Trigonal NaCu3Se2 from first principles

This crystal was built from RbCu3Se2 (P-3m1; itself a constructed crystal) by replacing Rb by Na.

How was it computed?
We optimised the atoms and lattice with plane-wave r2SCAN in VASP, keeping the symmetry. We then ran G0W0@r2SCAN (VASP) on the result. For comparison we relaxed it with PBEsol (VASP).

Computing times, on virtual CPUs of a shared Intel Xeon server
Method | k-points | One run
r2SCAN (VASP) | 6×6×4 | 4.1 min on 1 CPU
PBEsol (VASP) | 6×6×4 | 39 s on 1 CPU
HLE17 (VASP) | 6×6×4 | 4.9 min on 1 CPU
mBJ (VASP) | 6×6×4 | 4.9 min on 1 CPU
DD-r2SCANH (VASP) | 3×3×2 | 2.4 min on 1 CPU
HSE06 (VASP) | 4×4×3 | 3.6 min on 16 CPUs
G0W0@r2SCAN (VASP) | 3×3×2 | 13 min on 16 CPUs
evGW@r2SCAN (VASP) | 3×3×2 | 7.8 min on 16 CPUs
One run is the wall time to compute the 6-atom cell from scratch, at fixed geometry with those k-points, plus any analysis of its bands, orbitals and charges, which differs between methods. One run of DD-r2SCANH (VASP) leaves out the run for its permittivity. Semilocal runs correct the energies, forces and stresses of HSE06 (VASP) for a coarse k-mesh, and a single run's time leaves them out.

The G0W0@r2SCAN gap is rough, as its basis and k-mesh aren't fully converged.

Where are the atoms?
The crystal is trigonal, P-3m1 (No. 164), with a = 5.053 Å, c = 6.116 Å. Its sites are Cu 3f (0, 1/2, 1/2); Se 2d (1/3, 2/3, 0.208); Na 1a (0, 0, 0).

What does the calculation predict?
Band gap (eV): r2SCAN gives 0.99, G0W0@r2SCAN gives 1.15, PBEsol gives 0.63
Formation energy (eV/atom): r2SCAN gives −0.416, PBEsol gives −0.283
Volume per atom (Å³): r2SCAN gives 22.54, PBEsol gives 21.86
Bulk modulus (GPa): PBEsol gives 25
Harmonic-mean electron mass (m_e): r2SCAN gives 0.287, PBEsol gives 0.264

In r2SCAN the gap is indirect; the valence edge is mainly Cu d and Se p; the conduction edge is mainly Cu p. In Quantum ESPRESSO, PBEsol gives a band gap of 0.54 eV (while in VASP it gives 0.63 eV). evGW@r2SCAN tends to overestimate gaps. The self-consistent evGW@r2SCAN in the program VASP gives a band gap of 1.33 eV. HLE17 in the program VASP disagrees on the band gap, giving 2.28 eV. The hybrid HSE06 in the program VASP disagrees on the band gap, giving 2.00 eV.

What is known of its stability?
At 0 K, PBEsol finds no imaginary vibration at the zone centre, though local-orbital LDA in the program SIESTA finds it unstable, with imaginary vibration at the zone centre (down to 34i cm⁻¹).